Relaxed structures from a DFT study of the etch step CH3F(g) → CH3 (on 1 Si) + F (on 1 Si) (CH3F breaking its C-F bond) on bare Si(100), with buckled dimers (p(2×2))

They can include metastable forms and reference structures, such as a clean host or a free molecule. Learned potentials proposed many of the starting structures, and made any amorphous part.

A slab (CFH19Si56), relaxed in r2SCAN+rVV10 with the first 32 atoms held:
77
Lattice="10.8715 0 0 0 10.8715 0 0 0 25" pbc="T T F"
H 0.814 0.797 6.007
H 6.227 0.815 6
H 1.92 1.904 6.007
H 7.338 1.927 6
H 3.515 3.532 6.007
H 8.969 3.509 6
H 4.622 4.638 6.007
H 10.08 4.62 6
H 6.25 6.233 6.007
H 0.791 6.251 6
H 7.356 7.339 6.007
H 1.903 7.362 6
H 3.533 8.945 6
H 8.951 8.968 6.007
H 4.644 10.056 6
H 10.057 10.074 6.007
Si 0 0 6.928
Si 5.436 0 6.928
Si 2.718 2.718 6.928
Si 8.154 2.718 6.928
Si 0 5.436 6.928
Si 5.436 5.436 6.928
Si 2.718 8.154 6.928
Si 8.154 8.154 6.928
Si 4.077 1.359 8.287
Si 9.513 1.359 8.287
Si 1.359 4.077 8.287
Si 6.795 4.077 8.287
Si 4.077 6.795 8.287
Si 9.513 6.795 8.287
Si 1.359 9.513 8.287
Si 6.795 9.513 8.287
Si 8.142 0.012 9.644
Si 5.483 2.67 9.64
Si 10.827 2.764 9.644
Si 2.708 5.446 9.645
Si 8.166 5.427 9.645
Si 0.045 8.109 9.643
Si 5.389 8.199 9.644
Si 2.727 10.859 9.645
Si 1.339 1.381 10.904
Si 4.102 4.053 10.896
Si 6.773 6.815 10.902
Si 9.533 9.493 10.9
Si 6.815 1.338 11.099
Si 9.494 4.1 11.101
Si 1.378 6.776 11.1
Si 4.053 9.531 11.101
Si 10.866 0.003 12.227
Si 2.721 2.718 12.22
Si 5.437 5.435 12.221
Si 8.15 8.161 12.226
Si 5.427 0.005 12.504
Si 8.148 2.727 12.504
Si 0.004 5.437 12.511
Si 2.717 8.149 12.512
Si 1.392 3.93 13.74
Si 4.225 6.763 13.742
Si 9.66 1.374 13.757
Si 4.084 1.521 13.762
Si 6.631 4.069 13.762
Si 9.503 6.946 13.756
Si 6.779 9.365 13.757
Si 1.207 9.52 13.759
Si 2.024 0.712 14.484
Si 7.438 6.13 14.481
Si 8.825 10.2 14.49
Si 3.386 4.769 14.665
Si 0.455 2.285 15.195
Si 5.868 7.701 15.201
Si 10.397 8.627 15.199
Si 5.012 3.141 15.253
H 0.972 6.074 16.031
H 2.276 7.295 16.3
F 2.817 5.333 16.528
C 1.81 6.38 16.651
H 1.56 6.41 17.706

A slab (CFH19Si56), relaxed in r2SCAN+rVV10 with the first 32 atoms held:
77
Lattice="10.8715 0 0 0 10.8715 0 0 0 25" pbc="T T F"
H 0.814 0.797 6.007
H 6.227 0.815 6
H 1.92 1.904 6.007
H 7.338 1.927 6
H 3.515 3.532 6.007
H 8.969 3.509 6
H 4.622 4.638 6.007
H 10.08 4.62 6
H 6.25 6.233 6.007
H 0.791 6.251 6
H 7.356 7.339 6.007
H 1.903 7.362 6
H 3.533 8.945 6
H 8.951 8.968 6.007
H 4.644 10.056 6
H 10.057 10.074 6.007
Si 0 0 6.928
Si 5.436 0 6.928
Si 2.718 2.718 6.928
Si 8.154 2.718 6.928
Si 0 5.436 6.928
Si 5.436 5.436 6.928
Si 2.718 8.154 6.928
Si 8.154 8.154 6.928
Si 4.077 1.359 8.287
Si 9.513 1.359 8.287
Si 1.359 4.077 8.287
Si 6.795 4.077 8.287
Si 4.077 6.795 8.287
Si 9.513 6.795 8.287
Si 1.359 9.513 8.287
Si 6.795 9.513 8.287
Si 8.143 0.01 9.644
Si 5.484 2.671 9.64
Si 10.825 2.764 9.644
Si 2.709 5.446 9.644
Si 8.163 5.426 9.645
Si 0.047 8.108 9.642
Si 5.389 8.2 9.644
Si 2.727 10.86 9.645
Si 1.337 1.379 10.902
Si 4.101 4.052 10.897
Si 6.769 6.813 10.903
Si 9.535 9.49 10.9
Si 6.817 1.339 11.1
Si 9.49 4.099 11.101
Si 1.38 6.775 11.098
Si 4.055 9.536 11.102
Si 10.867 0 12.229
Si 2.716 2.717 12.218
Si 5.431 5.436 12.227
Si 8.151 8.154 12.223
Si 5.431 0.011 12.508
Si 8.149 2.723 12.511
Si 0.002 5.437 12.505
Si 2.717 8.154 12.509
Si 1.379 3.928 13.733
Si 4.224 6.78 13.747
Si 9.667 1.372 13.765
Si 4.079 1.525 13.764
Si 6.629 4.07 13.766
Si 9.512 6.945 13.755
Si 6.798 9.375 13.752
Si 1.208 9.514 13.761
Si 2.019 0.709 14.48
Si 7.451 6.127 14.478
Si 8.857 10.183 14.494
Si 3.364 4.785 14.633
Si 0.46 2.287 15.204
Si 5.887 7.71 15.189
Si 10.421 8.601 15.211
Si 4.991 3.16 15.25
F 2.615 5.363 16.494
H 3.913 6.726 17.284
C 3.471 5.779 17.581
H 4.219 4.999 17.701
H 2.813 5.867 18.439

A slab (CFH19Si56), relaxed in r2SCAN+rVV10 with the first 32 atoms held:
77
Lattice="10.8715 0 0 0 10.8715 0 0 0 25" pbc="T T F"
H 0.814 0.797 6.007
H 6.227 0.815 6
H 1.92 1.904 6.007
H 7.338 1.927 6
H 3.515 3.532 6.007
H 8.969 3.509 6
H 4.622 4.638 6.007
H 10.08 4.62 6
H 6.25 6.233 6.007
H 0.791 6.251 6
H 7.356 7.339 6.007
H 1.903 7.362 6
H 3.533 8.945 6
H 8.951 8.968 6.007
H 4.644 10.056 6
H 10.057 10.074 6.007
Si 0 0 6.928
Si 5.436 0 6.928
Si 2.718 2.718 6.928
Si 8.154 2.718 6.928
Si 0 5.436 6.928
Si 5.436 5.436 6.928
Si 2.718 8.154 6.928
Si 8.154 8.154 6.928
Si 4.077 1.359 8.287
Si 9.513 1.359 8.287
Si 1.359 4.077 8.287
Si 6.795 4.077 8.287
Si 4.077 6.795 8.287
Si 9.513 6.795 8.287
Si 1.359 9.513 8.287
Si 6.795 9.513 8.287
Si 8.141 0.009 9.645
Si 5.481 2.672 9.644
Si 10.824 2.766 9.64
Si 2.709 5.448 9.646
Si 8.165 5.424 9.643
Si 0.046 8.109 9.644
Si 5.39 8.199 9.642
Si 2.728 10.862 9.645
Si 1.334 1.384 10.897
Si 4.097 4.054 10.904
Si 6.774 6.815 10.899
Si 9.535 9.493 10.903
Si 6.813 1.335 11.101
Si 9.492 4.098 11.099
Si 1.383 6.776 11.101
Si 4.057 9.533 11.1
Si -0.001 0.002 12.222
Si 2.716 2.718 12.223
Si 5.441 5.433 12.226
Si 8.157 8.147 12.226
Si 5.431 -0.001 12.512
Si 8.159 2.709 12.504
Si 0.009 5.431 12.504
Si 2.719 8.159 12.512
Si 4.046 1.507 13.744
Si 1.211 9.545 13.742
Si 9.675 1.368 13.763
Si 1.35 3.914 13.763
Si 6.647 4.062 13.756
Si 4.228 6.787 13.756
Si 9.529 6.943 13.758
Si 6.803 9.361 13.756
Si 3.411 4.723 14.483
Si 7.482 6.11 14.49
Si 8.867 10.179 14.482
Si 2.048 0.67 14.664
Si 4.982 3.152 15.2
Si 5.908 7.682 15.2
Si 10.44 8.609 15.2
Si 0.421 2.297 15.256
H 3.194 9.043 16.203
H 4.499 10.293 16.159
F 2.604 0.103 16.537
C 3.611 9.931 16.669
H 3.76 9.815 17.737

A slab (CFH21Si56), relaxed in r2SCAN+rVV10 with the first 32 atoms held:
79
Lattice="10.8715 0 0 0 10.8715 0 0 0 25" pbc="T T F"
H 0.814 0.798 6.007
H 6.227 0.815 6
H 1.92 1.904 6.007
H 7.338 1.927 6
H 3.515 3.532 6.007
H 8.969 3.509 6
H 4.622 4.638 6.007
H 10.08 4.62 6
H 6.25 6.233 6.007
H 0.791 6.251 6
H 7.356 7.339 6.007
H 1.903 7.362 6
H 3.533 8.945 6
H 8.951 8.968 6.007
H 4.644 10.056 6
H 10.057 10.074 6.007
Si 0 0 6.928
Si 5.436 0 6.928
Si 2.718 2.718 6.928
Si 8.154 2.718 6.928
Si 0 5.436 6.928
Si 5.436 5.436 6.928
Si 2.718 8.154 6.928
Si 8.154 8.154 6.928
Si 4.077 1.359 8.287
Si 9.513 1.359 8.287
Si 1.359 4.077 8.287
Si 6.795 4.077 8.287
Si 4.077 6.795 8.287
Si 9.513 6.795 8.287
Si 1.359 9.513 8.287
Si 6.795 9.513 8.287
Si 8.142 0.011 9.648
Si 5.467 2.687 9.649
Si 10.83 2.759 9.636
Si 2.708 5.448 9.648
Si 8.171 5.419 9.64
Si 0.031 8.123 9.649
Si 5.393 8.197 9.637
Si 2.735 10.855 9.64
Si 1.343 1.375 10.887
Si 4.089 4.068 10.934
Si 6.778 6.812 10.885
Si 9.522 9.501 10.934
Si 6.807 1.344 11.087
Si 9.501 4.088 11.096
Si 1.375 6.783 11.087
Si 4.065 9.525 11.098
Si 2.73 2.681 12.228
Si 5.472 5.431 12.23
Si 8.159 8.117 12.23
Si 0.037 10.86 12.228
Si 5.43 0.014 12.5
Si 8.146 2.715 12.493
Si 0.003 5.444 12.492
Si 2.705 8.161 12.5
Si 9.634 1.323 13.726
Si 1.396 3.956 13.725
Si 4.184 6.755 13.729
Si 6.835 9.407 13.729
Si 4.025 1.467 13.762
Si 6.685 4.112 13.752
Si 9.478 6.905 13.752
Si 1.251 9.565 13.762
Si 3.475 4.673 14.49
Si 8.918 10.116 14.49
Si 2.248 0.47 14.946
Si 7.7 5.891 14.916
Si 0.546 2.173 15.018
Si 5.992 7.599 14.977
Si 5.034 3.116 15.148
Si 10.474 8.556 15.148
H 2.614 0.104 16.348
F 8.122 5.468 16.417
H 5.61 7.98 16.367
H 10.152 3.457 16.741
C 0.045 2.677 16.76
H 10.52 1.815 17.3
H 0.912 3.054 17.305

A slab (CFH19Si56), relaxed in r2SCAN+rVV10 with the first 32 atoms held:
77
Lattice="10.8715 0 0 0 10.8715 0 0 0 25" pbc="T T F"
H 0.814 0.798 6.007
H 6.227 0.815 6
H 1.92 1.904 6.007
H 7.338 1.927 6
H 3.515 3.532 6.007
H 8.969 3.509 6
H 4.622 4.638 6.007
H 10.08 4.62 6
H 6.25 6.233 6.007
H 0.791 6.251 6
H 7.356 7.339 6.007
H 1.903 7.362 6
H 3.533 8.945 6
H 8.951 8.968 6.007
H 4.644 10.056 6
H 10.057 10.074 6.007
Si 0 0 6.928
Si 5.436 0 6.928
Si 2.718 2.718 6.928
Si 8.154 2.718 6.928
Si 0 5.436 6.928
Si 5.436 5.436 6.928
Si 2.718 8.154 6.928
Si 8.154 8.154 6.928
Si 4.077 1.359 8.287
Si 9.513 1.359 8.287
Si 1.359 4.077 8.287
Si 6.795 4.077 8.287
Si 4.077 6.795 8.287
Si 9.513 6.795 8.287
Si 1.359 9.513 8.287
Si 6.795 9.513 8.287
Si 8.142 0.009 9.646
Si 5.466 2.688 9.647
Si 10.833 2.757 9.639
Si 2.709 5.448 9.646
Si 8.168 5.422 9.644
Si 0.03 8.124 9.647
Si 5.394 8.196 9.637
Si 2.736 10.854 9.639
Si 1.347 1.372 10.892
Si 4.09 4.068 10.934
Si 6.775 6.815 10.895
Si 9.522 9.501 10.934
Si 6.807 1.344 11.08
Si 9.501 4.088 11.095
Si 1.374 6.782 11.08
Si 4.065 9.525 11.095
Si 2.729 2.681 12.232
Si 5.474 5.429 12.24
Si 8.161 8.117 12.24
Si 0.038 10.861 12.232
Si 5.429 0.016 12.492
Si 8.144 2.712 12.488
Si 0.007 5.446 12.487
Si 2.703 8.161 12.492
Si 9.629 1.322 13.721
Si 1.396 3.96 13.721
Si 4.171 6.763 13.735
Si 6.825 9.418 13.735
Si 4.041 1.471 13.76
Si 6.689 4.104 13.752
Si 9.486 6.901 13.752
Si 1.248 9.549 13.76
Si 3.476 4.676 14.482
Si 8.913 10.113 14.48
Si 2.232 0.487 14.872
Si 7.714 5.876 14.906
Si 6.013 7.576 14.915
Si 0.542 2.176 15.01
Si 5.038 3.121 15.154
Si 10.468 8.553 15.152
F 8.127 5.463 16.41
C 0.038 2.68 16.75
H 10.143 3.458 16.72
H 10.512 1.82 17.292
H 0.901 3.062 17.297
